Relaxed crystal structures

Fe3Co6NiGa2 (P-3m1), relaxed in r2SCAN:
{"group": "P-3m1", "cell": {"a": 4.001, "c": 9.824}, "sites": [["Ni", "1a", 0, 0, 0], ["Fe", "1b", 0, 0, 0.5], ["Fe", "2d", "1/3", "2/3", 0.1669], ["Co", "2c", 0, 0, 0.2457], ["Co", "2d", "1/3", "2/3", 0.4166], ["Co", "2d", "1/3", "2/3", 0.9213], ["Ga", "2d", "1/3", "2/3", 0.667]]}
